Relaxed structures from a DFT study of an N dangling bond (backed by two Si) near the interface of Si3N4 on the polar faces of GaN

They can include metastable forms and reference structures, such as a clean host or a free molecule. Learned potentials proposed many of the starting structures, and made any amorphous part.

A reaction's end (Ga75H22N146Si50, net moment 1 μB), relaxed in HSE06:
293
Lattice="11.4786 0 0 -0.4415 11.4701 0 -0.2932 -0.2245 23.9293" pbc="T T T"
H 7.22 10.278 0.01
N 10.16 1.209 0.403
N 0.032 6.628 0.524
N 9.18 4.403 0.669
N 1.686 0.422 0.836
N 6.97 1.965 0.801
N 3.827 2.711 0.828
N 0.755 3.56 0.819
N 6.13 4.977 0.752
N 2.16 8.853 0.827
N 10.534 9.629 0.783
N 4.297 11.082 0.766
N 3.054 5.772 0.868
N 8.302 7.354 0.917
N 5.26 8.077 0.891
N 7.408 10.398 0.993
Ga 0.402 1.667 1.346
Ga 8.822 2.503 1.263
Ga 9.231 10.961 1.321
Ga 5.621 3.226 1.441
Ga 10.954 4.88 1.411
Ga 4.743 6.268 1.42
Ga 1.776 7.025 1.364
Ga 10.136 7.833 1.35
Ga 0.834 10.176 1.392
Ga 6.495 0.197 1.48
Ga 3.362 0.895 1.457
Ga 2.561 4.087 1.464
Ga 7.849 5.562 1.457
Ga 3.903 9.325 1.493
Ga 6.996 8.603 1.562
N 8.769 2.498 3.245
N 0.345 1.736 3.324
N 10.96 4.825 3.33
N 1.688 7.085 3.347
N 10.101 7.841 3.309
N 9.21 10.931 3.294
N 6.526 0.205 3.394
N 3.469 0.944 3.401
N 5.653 3.25 3.361
N 2.563 3.996 3.402
N 7.868 5.549 3.373
N 4.811 6.31 3.383
N 3.906 9.362 3.408
N 0.809 10.119 3.36
N 6.995 8.613 3.461
Ga 1.671 0.446 3.99
Ga 10.083 1.23 3.986
Ga 7.007 1.994 3.994
Ga 3.886 2.728 4.036
Ga 0.793 3.502 3.999
Ga 9.204 4.267 3.982
Ga 6.102 5.032 4.027
Ga 3.016 5.802 3.986
Ga -0.057 6.595 4.016
Ga 8.349 7.335 4.021
Ga 2.115 8.856 4.025
Ga 10.525 9.64 3.981
Ga 7.456 10.422 4.017
Ga 5.223 8.079 4.062
Ga 4.33 11.152 4.064
N 10.087 1.221 5.949
N 7 1.982 5.943
N 9.21 4.269 5.931
N 3.018 5.8 5.947
N 10.525 9.643 5.939
N 1.685 0.453 5.959
N 3.9 2.739 5.978
N 0.806 3.505 5.953
N 6.111 5.027 5.962
N -0.069 6.577 5.961
N 8.338 7.339 5.959
N 5.223 8.091 5.992
N 2.127 8.87 5.97
N 7.446 10.411 5.962
N 4.34 11.155 6
Ga 6.554 0.201 6.613
Ga 3.441 0.961 6.627
Ga 0.375 1.727 6.624
Ga 8.762 2.489 6.591
Ga 5.667 3.242 6.604
Ga 2.571 4.02 6.603
Ga 10.976 4.784 6.592
Ga 7.882 5.548 6.569
Ga 4.779 6.296 6.604
Ga 1.707 7.08 6.595
Ga 10.1 7.872 6.603
Ga 7 8.619 6.583
Ga 3.89 9.365 6.617
Ga 0.805 10.147 6.624
Ga 9.213 10.908 6.612
N 8.756 2.494 8.541
N 10.99 4.787 8.545
N 7.877 5.562 8.505
N 4.786 6.286 8.549
N 1.715 7.084 8.537
N 6.995 8.624 8.525
N 6.544 0.191 8.569
N 3.444 0.963 8.581
N 0.387 1.725 8.598
N 5.663 3.235 8.551
N 2.576 4.016 8.561
N 10.106 7.9 8.553
N 3.891 9.354 8.555
N 0.816 10.145 8.595
N 9.212 10.906 8.573
Ga 9.204 4.298 9.13
Ga -0.056 6.598 9.14
Ga 8.333 7.351 9.124
Ga 5.233 8.079 9.144
Ga 10.085 1.225 9.196
Ga 6.991 1.976 9.192
Ga 3.894 2.747 9.22
Ga 0.831 3.511 9.241
Ga 6.126 5.015 9.161
Ga 3.011 5.797 9.201
Ga 2.131 8.855 9.222
Ga 7.442 10.393 9.192
Ga 4.316 11.137 9.182
Ga 1.704 0.44 9.285
Ga 10.544 9.675 9.283
N 8.345 7.373 11.04
N 10.064 1.24 11.137
N 9.199 4.337 11.055
N 6.143 4.98 11.112
N 3.006 5.8 11.148
N -0.059 6.631 11.061
N 5.248 8.042 11.081
N 4.28 11.087 11.12
N 6.994 1.958 11.16
N 3.897 2.754 11.176
N 0.83 3.527 11.239
N 2.147 8.828 11.18
N 7.431 10.39 11.163
N 1.721 0.425 11.269
N 10.556 9.738 11.319
Ga 6.478 0.153 11.716
Ga 8.775 2.561 11.697
Ga 10.962 4.864 11.651
Ga 7.873 5.619 11.716
Ga 4.799 6.247 11.706
Ga 10.092 7.894 11.732
Ga 7 8.582 11.706
Ga 3.931 9.275 11.748
Ga 0.353 1.711 11.847
Ga 5.668 3.214 11.773
Ga 1.675 7.048 11.816
Ga 3.494 0.96 11.864
Ga 2.606 4.05 11.921
Ga 9.131 10.997 11.861
Ga 0.93 10.101 12.003
H 0.207 1.528 13.393
H 3.775 1.121 13.452
N 6.112 0.004 13.552
N 8.947 2.948 13.55
N 10.799 5.193 13.588
N 8.087 5.768 13.633
N 5.02 6.089 13.602
N 9.997 7.809 13.631
N 6.986 8.27 13.597
N 1.4 7.125 13.742
N 4.062 8.666 13.745
N 2.954 4.273 13.801
N 9.027 0 13.943
N 5.58 3.126 13.873
H -0.011 4.531 14.005
N 1.579 9.808 13.957
H 6.55 3.378 14.09
Si 9.158 4.567 14.077
Si 8.402 7.407 14.148
H 4.268 9.601 14.125
Si 5.498 7.597 14.192
Si -0.218 6.829 14.262
Si 4.558 4.638 14.356
H 0.46 2.659 14.458
Si 2.387 8.33 14.479
H 9.326 10.974 14.486
Si 5.605 1.333 14.575
Si 6.964 11.181 14.623
Si 8.841 1.714 14.712
N 0.564 3.394 15.16
Si 0.912 10.595 15.245
N 7.261 1.374 15.287
Si 2.184 3.908 15.271
N 1.538 0.802 15.499
N 9.211 4.321 15.745
N 10.688 10.647 15.663
N 3.377 2.742 15.849
N 4.665 0.465 15.904
N 10.109 1.835 15.905
N 5.698 7.641 15.904
N 8.472 7.849 15.857
N 6.594 10.17 15.926
N -0.387 6.779 16.013
N 4.709 4.832 16.087
Si 10.622 3.458 16.167
N 2.81 8.034 16.172
Si -0.085 0.805 16.263
Si 3.033 1.178 16.274
H 9.054 5.111 16.354
N 1.955 5.249 16.407
Si 7.041 8.583 16.432
Si 9.811 7.578 16.893
Si 4.384 7.927 16.897
N 1.299 10.028 16.887
Si 5.276 10.862 16.909
Si 4.544 3.342 16.977
H 6.42 2.049 17.06
Si 3.452 5.394 17.199
Si 0.497 5.748 17.151
Si -0.354 10.198 17.282
N 4.252 9.575 17.519
N 11.071 4.214 17.609
Si 2.518 9.162 17.588
N 5.7 2.36 17.718
N 2.599 1.356 17.92
H 6.812 6.058 17.855
N 10.315 8.912 17.924
N -0.129 0.316 17.983
N 9.406 6.434 18.093
N 4.073 6.696 18.099
N 7.089 8.766 18.148
N 6.846 0.119 18.165
N 3.517 4.006 18.204
H 2.038 0.622 18.324
H 8.784 2.141 18.567
N 0.61 6.744 18.585
Si 7.937 6.001 18.803
Si 2.693 2.73 18.929
Si 7.375 10.361 18.862
Si 10.066 3.894 19.043
Si 5.9 1.274 19.136
N 9.648 2.209 19.098
N 8.361 4.432 19.34
N 2.118 8.847 19.324
Si 10.378 0.691 19.39
Si 10.575 6.517 19.376
N 8.987 10.678 19.463
Si 10.114 9.304 19.619
Si 6.511 8.13 19.712
Si 4.283 6.275 19.814
N 4.989 -0.074 19.949
Si 1.612 7.267 19.927
N 1.329 3.04 19.958
N 3.846 2.281 20.102
N 10.937 4.976 20.072
N 5.44 4.891 20.179
N 2.576 5.864 20.267
N 7.504 6.867 20.255
N 9.901 7.785 20.312
N 4.905 7.924 20.264
N 6.647 9.762 20.308
N 6.423 2.457 20.378
Si 7.118 4.044 20.431
N 2.154 0.322 20.498
Si 1.137 4.662 20.602
N -0.021 9.899 20.569
Si 1.721 10.065 20.559
Si 3.786 0.725 20.793
Si 4.911 3.352 20.757
Si 4.787 9.735 20.788
Si 1.143 1.607 21.028
N 11.005 0.956 21.094
H -0.378 10.712 21.082
N 0.701 7.361 21.534
Si 8.699 7.393 21.468
H 0.155 8.22 21.486
H 7.655 0.935 21.656
N 3.14 9.885 21.656
Si 7.26 10.107 21.909
N 8.362 0.318 22.073
N 7.362 4.287 22.175
N 0.778 4.828 22.31
N 8.208 8.768 22.321
N 4.531 3.616 22.415
N 9.545 6.034 22.351
N 5.527 10.144 22.39
N 4.095 0.938 22.472
Si 9.821 1.257 22.473
N 1.68 2.301 22.521
N 10.12 3.035 22.505
H 5.488 6.123 22.555
Si -0.162 6.235 22.634
Si 8.975 4.402 22.824
Si 5.784 4.728 22.929
Si 4.042 10.811 22.942
Si 3.415 2.399 23.036
Si 0.378 3.35 23.027
H 6.602 1.692 23.713
H 1.92 8.628 23.737
H 10.175 9.393 23.693
H 7.959 7.287 23.838
H 5.004 7.904 23.803

A reaction's end (Ga75H22N146Si50, net moment 1 μB), relaxed in HSE06:
293
Lattice="11.4786 0 0 -0.4415 11.4701 0 -0.2932 -0.2245 23.9293" pbc="T T T"
H 7.244 10.286 0.021
N 10.159 1.233 0.436
N 0.03 6.632 0.539
N 9.184 4.409 0.684
N 6.998 1.963 0.808
N 3.838 2.715 0.834
N 0.763 3.57 0.831
N 6.134 4.984 0.774
N 2.167 8.859 0.836
N 10.54 9.637 0.789
N 4.305 11.088 0.773
N 1.686 0.434 0.856
N 3.057 5.779 0.886
N 8.307 7.359 0.93
N 5.266 8.08 0.902
N 7.419 10.402 1.007
Ga 8.74 2.504 1.253
Ga 9.233 10.972 1.318
Ga 6.529 0.269 1.448
Ga 3.377 0.904 1.449
Ga 0.405 1.684 1.356
Ga 5.692 3.171 1.405
Ga 10.953 4.878 1.414
Ga 4.753 6.263 1.423
Ga 1.781 7.031 1.367
Ga 10.136 7.841 1.352
Ga 0.842 10.184 1.394
Ga 2.584 4.084 1.465
Ga 7.848 5.564 1.462
Ga 3.917 9.34 1.493
Ga 7 8.614 1.565
N 0.354 1.743 3.334
N 8.798 2.506 3.269
N 10.968 4.833 3.335
N 10.107 7.847 3.314
N 9.22 10.939 3.297
N 6.534 0.195 3.4
N 3.477 0.947 3.401
N 5.655 3.26 3.367
N 2.57 4 3.407
N 7.877 5.55 3.382
N 4.816 6.317 3.391
N 1.691 7.09 3.353
N 3.91 9.364 3.413
N 0.815 10.123 3.365
N 7.004 8.612 3.467
Ga 1.683 0.452 3.983
Ga 10.092 1.237 3.991
Ga 7.013 1.996 3.956
Ga 3.902 2.733 4.026
Ga 0.803 3.51 3.997
Ga 9.213 4.268 3.982
Ga 6.104 5.028 4.021
Ga 3.023 5.806 3.98
Ga -0.052 6.601 4.017
Ga 8.352 7.335 4.02
Ga 2.122 8.861 4.023
Ga 10.531 9.647 3.977
Ga 7.457 10.427 4.008
Ga 5.229 8.084 4.06
Ga 4.344 11.157 4.056
N 7.008 1.985 5.928
N 9.216 4.273 5.933
N 3.022 5.803 5.946
N 10.528 9.646 5.936
N 1.688 0.456 5.957
N 10.093 1.222 5.954
N 3.903 2.741 5.976
N 0.809 3.509 5.952
N 6.116 5.03 5.962
N -0.066 6.581 5.963
N 8.344 7.342 5.96
N 5.227 8.094 5.993
N 2.13 8.873 5.97
N 7.455 10.412 5.959
N 4.344 11.158 5.998
Ga 6.56 0.207 6.598
Ga 3.446 0.964 6.62
Ga 0.38 1.73 6.621
Ga 8.763 2.491 6.584
Ga 5.674 3.241 6.591
Ga 2.577 4.022 6.598
Ga 10.98 4.786 6.591
Ga 7.885 5.55 6.564
Ga 4.784 6.297 6.599
Ga 1.713 7.083 6.594
Ga 10.104 7.876 6.602
Ga 7.004 8.623 6.578
Ga 3.895 9.369 6.612
Ga 0.809 10.15 6.618
Ga 9.216 10.91 6.61
N 8.759 2.494 8.536
N 5.667 3.233 8.542
N 10.993 4.787 8.543
N 7.881 5.561 8.501
N 4.788 6.284 8.546
N 1.718 7.084 8.536
N 6.997 8.624 8.521
N 6.549 0.191 8.559
N 3.447 0.963 8.575
N 0.389 1.725 8.594
N 2.578 4.016 8.556
N 10.109 7.901 8.551
N 3.893 9.353 8.551
N 0.816 10.145 8.589
N 9.215 10.906 8.57
Ga 9.206 4.297 9.128
Ga -0.054 6.597 9.138
Ga 8.335 7.35 9.12
Ga 5.234 8.077 9.141
Ga 10.087 1.225 9.192
Ga 6.993 1.976 9.186
Ga 3.898 2.747 9.215
Ga 0.835 3.511 9.24
Ga 6.128 5.013 9.157
Ga 3.014 5.796 9.2
Ga 2.134 8.856 9.22
Ga 7.443 10.394 9.188
Ga 4.319 11.137 9.174
Ga 1.707 0.439 9.278
Ga 10.546 9.676 9.283
N 8.345 7.371 11.035
N 10.065 1.238 11.133
N 9.201 4.334 11.052
N 6.143 4.977 11.108
N 3.006 5.797 11.147
N -0.06 6.629 11.058
N 5.245 8.038 11.077
N 4.28 11.085 11.11
N 6.994 1.958 11.153
N 3.897 2.752 11.17
N 0.832 3.524 11.236
N 2.145 8.828 11.177
N 7.429 10.388 11.158
N 1.717 0.422 11.257
N 10.554 9.736 11.316
Ga 6.476 0.153 11.711
Ga 8.775 2.559 11.696
Ga 10.963 4.862 11.652
Ga 7.873 5.616 11.714
Ga 4.799 6.241 11.71
Ga 10.091 7.89 11.731
Ga 6.998 8.578 11.703
Ga 3.932 9.274 11.746
Ga 0.355 1.708 11.844
Ga 5.667 3.211 11.774
Ga 1.675 7.047 11.815
Ga 3.49 0.956 11.858
Ga 2.607 4.047 11.928
Ga 9.128 10.996 11.861
Ga 0.929 10.1 12.005
H 3.739 1.107 13.441
H 0.217 1.516 13.388
N 6.108 0.008 13.544
N 8.949 2.941 13.548
N 10.801 5.188 13.587
N 8.088 5.761 13.628
N 5.016 6.079 13.606
N 9.993 7.804 13.627
N 6.98 8.257 13.589
N 1.396 7.126 13.736
N 4.056 8.663 13.74
N 2.953 4.263 13.809
N 9.029 -0.009 13.934
N 5.58 3.118 13.872
H -0.009 4.529 14.009
N 1.566 9.81 13.958
H 6.549 3.37 14.089
Si 9.159 4.561 14.076
Si 8.399 7.401 14.146
H 4.267 9.596 14.124
Si 5.493 7.589 14.193
Si -0.221 6.827 14.262
Si 4.557 4.628 14.369
H 0.46 2.653 14.469
Si 2.379 8.331 14.478
H 9.325 10.966 14.484
Si 5.61 1.329 14.581
Si 6.961 11.171 14.612
Si 8.844 1.707 14.711
N 0.562 3.392 15.167
N 7.265 1.362 15.282
Si 2.186 3.899 15.284
Si 0.904 10.597 15.254
N 1.533 0.803 15.516
N 9.209 4.318 15.742
N 10.681 10.649 15.674
N 4.658 0.458 15.895
N 10.107 1.834 15.907
N 3.382 2.736 15.863
N 5.689 7.629 15.904
N 8.466 7.846 15.851
N 6.574 10.148 15.896
N -0.388 6.779 16.011
N 4.715 4.815 16.101
Si 10.618 3.458 16.174
N 2.799 8.034 16.165
Si -0.09 0.805 16.28
Si 3.032 1.175 16.289
H 9.048 5.108 16.351
N 1.955 5.241 16.417
Si 7.033 8.574 16.432
Si 9.806 7.579 16.891
Si 4.371 7.917 16.893
N 1.29 10.024 16.893
Si 5.264 10.846 16.892
Si 4.558 3.321 17.006
H 6.416 2.018 17.055
Si 3.455 5.376 17.212
Si 0.494 5.747 17.155
Si -0.361 10.197 17.294
N 4.241 9.566 17.516
N 11.062 4.216 17.615
Si 2.509 9.154 17.593
N 5.72 2.333 17.735
H 6.806 6.053 17.84
N 2.607 1.352 17.939
N 10.303 8.912 17.93
N -0.142 0.313 18
N 6.847 0.078 18.113
N 9.399 6.433 18.085
N 4.058 6.696 18.099
N 7.089 8.758 18.146
N 3.517 3.992 18.218
H 2.068 0.608 18.352
H 8.764 2.142 18.624
N 0.598 6.748 18.585
Si 7.929 5.997 18.79
Si 2.667 2.73 18.949
Si 7.372 10.358 18.869
N 9.65 2.209 19.116
Si 10.057 3.894 19.054
Si 6.02 1.242 19.178
N 8.348 4.436 19.346
N 2.109 8.845 19.329
Si 10.368 0.686 19.414
Si 10.562 6.517 19.371
N 8.984 10.669 19.497
Si 10.114 9.298 19.631
Si 6.498 8.122 19.706
Si 4.262 6.297 19.822
N 1.265 3.033 19.947
Si 1.595 7.268 19.935
N 5.001 -0.042 19.959
N 10.92 4.986 20.078
N 3.745 2.337 20.195
N 5.409 4.941 20.194
N 7.494 6.859 20.246
N 2.555 5.864 20.267
N 9.892 7.778 20.313
N 4.889 7.938 20.261
N 6.642 9.748 20.308
H 7.487 0.816 20.374
N 6.353 2.544 20.36
Si 7.088 4.097 20.446
N 2.149 0.321 20.504
Si 1.113 4.658 20.606
N -0.02 9.891 20.579
Si 1.726 10.067 20.569
Si 3.784 0.754 20.797
Si 4.858 3.403 20.765
Si 4.786 9.751 20.793
Si 1.136 1.606 21.044
N 10.991 0.938 21.134
H -0.38 10.701 21.096
N 0.691 7.368 21.549
Si 8.69 7.372 21.465
H 0.148 8.228 21.5
N 3.149 9.891 21.66
Si 7.255 10.078 21.908
N 8.363 0.291 22.153
N 7.359 4.324 22.182
N 0.771 4.833 22.317
N 8.197 8.739 22.322
N 4.513 3.653 22.433
N 9.544 6.032 22.361
N 5.535 10.15 22.396
N 4.081 0.941 22.478
Si 9.821 1.268 22.502
N 1.673 2.307 22.532
N 10.121 3.039 22.522
H 7.589 0.79 22.609
H 5.488 6.131 22.585
Si -0.169 6.238 22.641
Si 8.967 4.404 22.839
Si 3.428 2.41 23.039
Si 0.381 3.356 23.039
Si 5.783 4.732 22.955
Si 4.055 10.831 22.951
H 1.928 8.635 23.746
H 10.179 9.396 23.7
H 5.013 7.904 23.814
H 7.963 7.289 23.85

A reaction's end (Ga75H20N146Si50, net moment 1 μB), relaxed in HSE06:
291
Lattice="11.4786 0 0 -0.4415 11.4701 0 -0.2932 -0.2245 23.9293" pbc="T T T"
H 7.175 10.325 0.023
N 10.13 1.232 0.442
N 0.026 6.628 0.534
N 9.181 4.401 0.683
N 6.982 1.971 0.845
N 3.835 2.716 0.837
N 0.76 3.564 0.831
N 6.128 4.983 0.76
N 2.159 8.86 0.837
N 10.531 9.637 0.786
N 4.299 11.091 0.779
N 1.673 0.435 0.857
N 3.051 5.778 0.885
N 8.302 7.358 0.929
N 5.259 8.081 0.899
N 7.403 10.409 1.002
Ga 8.726 2.503 1.253
Ga 10.129 7.839 1.347
Ga 9.219 10.969 1.313
Ga 0.392 1.684 1.361
Ga 5.682 3.181 1.417
Ga 10.947 4.873 1.411
Ga 4.75 6.263 1.415
Ga 1.775 7.031 1.366
Ga 0.832 10.184 1.395
Ga 6.519 0.279 1.462
Ga 3.366 0.904 1.451
Ga 2.578 4.083 1.466
Ga 7.843 5.563 1.452
Ga 3.911 9.34 1.495
Ga 6.996 8.616 1.558
N 0.345 1.744 3.336
N 8.792 2.508 3.275
N 10.962 4.835 3.333
N 10.102 7.848 3.311
N 9.211 10.938 3.294
N 6.525 0.196 3.412
N 3.468 0.95 3.403
N 5.644 3.267 3.377
N 2.563 4.002 3.409
N 7.871 5.551 3.376
N 4.811 6.319 3.386
N 1.686 7.092 3.352
N 3.903 9.366 3.414
N 0.807 10.125 3.366
N 6.998 8.615 3.463
Ga 1.675 0.454 3.985
Ga 10.082 1.238 3.992
Ga 7.006 2.001 3.956
Ga 3.894 2.736 4.03
Ga 0.795 3.512 3.997
Ga 9.206 4.27 3.981
Ga 6.098 5.034 4.022
Ga 3.019 5.808 3.978
Ga -0.058 6.602 4.015
Ga 8.347 7.336 4.014
Ga 2.116 8.863 4.023
Ga 10.523 9.648 3.976
Ga 7.449 10.428 4.01
Ga 5.224 8.086 4.058
Ga 4.335 11.159 4.06
N 7.002 1.989 5.931
N 9.211 4.277 5.934
N 3.017 5.806 5.946
N 10.523 9.648 5.936
N 1.682 0.459 5.959
N 10.088 1.224 5.956
N 3.897 2.744 5.981
N 0.803 3.512 5.953
N 6.111 5.035 5.964
N -0.071 6.583 5.962
N 8.339 7.345 5.957
N 5.223 8.097 5.992
N 2.125 8.876 5.971
N 7.45 10.415 5.962
N 4.337 11.161 6.002
Ga 6.555 0.211 6.598
Ga 3.441 0.966 6.622
Ga 0.374 1.733 6.622
Ga 8.758 2.494 6.584
Ga 5.669 3.245 6.591
Ga 2.572 4.026 6.598
Ga 10.975 4.79 6.591
Ga 7.88 5.555 6.565
Ga 4.779 6.301 6.599
Ga 1.708 7.086 6.593
Ga 10.098 7.878 6.601
Ga 7 8.625 6.578
Ga 3.89 9.372 6.613
Ga 0.804 10.152 6.618
Ga 9.211 10.912 6.611
N 8.756 2.499 8.538
N 5.664 3.238 8.544
N 10.989 4.792 8.544
N 7.877 5.566 8.503
N 4.785 6.29 8.547
N 1.714 7.089 8.536
N 6.994 8.628 8.522
N 6.545 0.196 8.561
N 3.443 0.967 8.578
N 0.386 1.729 8.595
N 2.574 4.021 8.558
N 10.106 7.905 8.551
N 3.889 9.357 8.553
N 0.813 10.149 8.59
N 9.211 10.91 8.572
Ga 9.202 4.302 9.129
Ga -0.057 6.602 9.139
Ga 8.332 7.355 9.123
Ga 5.232 8.082 9.142
Ga 10.083 1.229 9.193
Ga 6.99 1.98 9.187
Ga 3.894 2.752 9.215
Ga 0.831 3.516 9.24
Ga 6.125 5.018 9.158
Ga 3.011 5.801 9.2
Ga 2.13 8.86 9.221
Ga 7.44 10.398 9.189
Ga 4.317 11.142 9.177
Ga 1.703 0.443 9.28
Ga 10.543 9.679 9.283
N 8.343 7.377 11.038
N 10.062 1.244 11.134
N 9.198 4.34 11.054
N 6.141 4.983 11.11
N 3.005 5.804 11.146
N -0.061 6.635 11.06
N 5.246 8.045 11.08
N 4.28 11.091 11.114
N 6.992 1.962 11.156
N 3.895 2.757 11.171
N 0.828 3.53 11.236
N 2.144 8.833 11.18
N 7.428 10.394 11.16
N 1.716 0.426 11.26
N 10.552 9.742 11.318
Ga 6.476 0.158 11.717
Ga 8.773 2.565 11.698
Ga 10.961 4.868 11.653
Ga 7.871 5.622 11.718
Ga 4.798 6.25 11.708
Ga 10.089 7.896 11.734
Ga 6.998 8.585 11.707
Ga 3.93 9.279 11.748
Ga 0.352 1.713 11.845
Ga 5.665 3.216 11.773
Ga 1.674 7.052 11.817
Ga 3.488 0.962 11.859
Ga 2.605 4.053 11.923
Ga 9.127 11.002 11.862
Ga 0.928 10.105 12.007
H 3.742 1.111 13.443
H 0.212 1.52 13.388
N 6.111 0.011 13.553
N 8.948 2.949 13.55
N 10.799 5.197 13.588
N 8.088 5.771 13.634
N 5.019 6.092 13.604
N 9.994 7.813 13.631
N 6.984 8.273 13.597
N 1.398 7.129 13.741
N 4.058 8.672 13.743
N 2.953 4.276 13.8
N 9.028 -0.002 13.939
N 5.579 3.125 13.871
H -0.012 4.534 14.009
N 1.566 9.81 13.963
H 6.548 3.378 14.088
Si 9.159 4.57 14.079
H 4.265 9.605 14.127
Si 8.401 7.411 14.153
Si 5.496 7.601 14.195
Si -0.22 6.835 14.266
Si 4.556 4.64 14.359
H 0.462 2.654 14.462
Si 2.383 8.334 14.483
H 9.325 10.972 14.487
Si 5.612 1.335 14.586
Si 6.963 11.18 14.624
Si 8.845 1.715 14.714
N 0.562 3.397 15.156
N 7.266 1.374 15.288
Si 2.183 3.91 15.273
Si 0.899 10.59 15.259
N 1.527 0.797 15.513
N 9.215 4.322 15.745
N 10.677 10.641 15.683
N 3.372 2.739 15.847
N 4.664 0.463 15.904
N 10.111 1.835 15.907
N 5.696 7.647 15.906
N 8.47 7.855 15.86
N 6.592 10.174 15.928
N -0.387 6.79 16.016
N 4.706 4.827 16.089
Si 10.624 3.458 16.17
N 2.808 8.039 16.172
Si -0.093 0.799 16.283
Si 3.028 1.176 16.278
H 9.058 5.11 16.356
N 1.953 5.253 16.407
Si 7.039 8.588 16.439
Si 9.808 7.583 16.902
Si 4.38 7.927 16.901
N 1.288 10.018 16.9
Si 5.277 10.865 16.92
Si 4.54 3.336 16.981
H 6.419 2.042 17.064
Si 3.45 5.39 17.205
Si 0.495 5.752 17.155
Si -0.362 10.194 17.304
N 4.248 9.576 17.523
N 11.075 4.213 17.611
Si 2.515 9.16 17.601
N 5.691 2.345 17.715
H 6.826 6.033 17.81
N 2.597 1.353 17.923
N 10.293 8.919 17.95
N -0.142 0.309 18.004
N 9.409 6.429 18.09
N 4.069 6.696 18.101
N 6.849 0.115 18.18
N 3.51 4 18.202
N 7.088 8.769 18.155
H 2.06 0.61 18.341
N 0.604 6.752 18.587
H 8.751 2.142 18.67
Si 7.934 5.976 18.777
Si 2.693 2.724 18.937
Si 7.369 10.359 18.888
Si 10.071 3.89 19.047
N 9.661 2.209 19.113
Si 5.906 1.276 19.157
N 8.365 4.419 19.332
N 2.116 8.844 19.336
Si 10.382 0.693 19.421
Si 10.571 6.513 19.38
N 8.979 10.682 19.529
Si 6.509 8.112 19.714
Si 10.111 9.294 19.655
Si 4.283 6.271 19.822
Si 1.607 7.263 19.936
N 4.994 -0.081 19.96
N 1.328 3.034 19.965
N 3.842 2.275 20.108
N 10.944 4.975 20.072
N 5.431 4.898 20.175
N 7.496 6.833 20.225
N 2.569 5.86 20.266
N 9.887 7.769 20.329
N 4.903 7.92 20.269
N 6.654 9.738 20.326
N 6.41 2.48 20.356
Si 7.12 4.043 20.434
N 2.154 0.315 20.5
Si 1.14 4.657 20.61
N -0.019 9.887 20.598
Si 1.728 10.06 20.578
Si 3.788 0.72 20.802
Si 4.91 3.355 20.756
Si 4.791 9.731 20.805
Si 1.154 1.606 21.044
N 11.018 0.952 21.117
H -0.373 10.709 21.102
Si 8.679 7.317 21.467
N 0.696 7.354 21.545
H 0.153 8.215 21.5
N 3.152 9.884 21.672
Si 7.263 10.014 21.936
N 8.585 0.1 22.09
N 7.368 4.301 22.171
N 0.784 4.823 22.319
N 4.522 3.626 22.411
N 9.553 5.992 22.351
N 8.135 8.632 22.353
N 5.54 10.128 22.414
N 4.079 0.932 22.476
Si 9.841 1.237 22.509
N 1.687 2.299 22.535
N 10.135 3.017 22.527
H 5.49 6.11 22.559
Si -0.166 6.222 22.638
Si 8.973 4.373 22.837
Si 5.79 4.715 22.937
Si 3.435 2.401 23.045
Si 0.388 3.346 23.037
Si 4.063 10.827 22.96
H 1.923 8.639 23.747
H 10.178 9.401 23.697
H 7.954 7.314 23.849
H 5.008 7.91 23.811
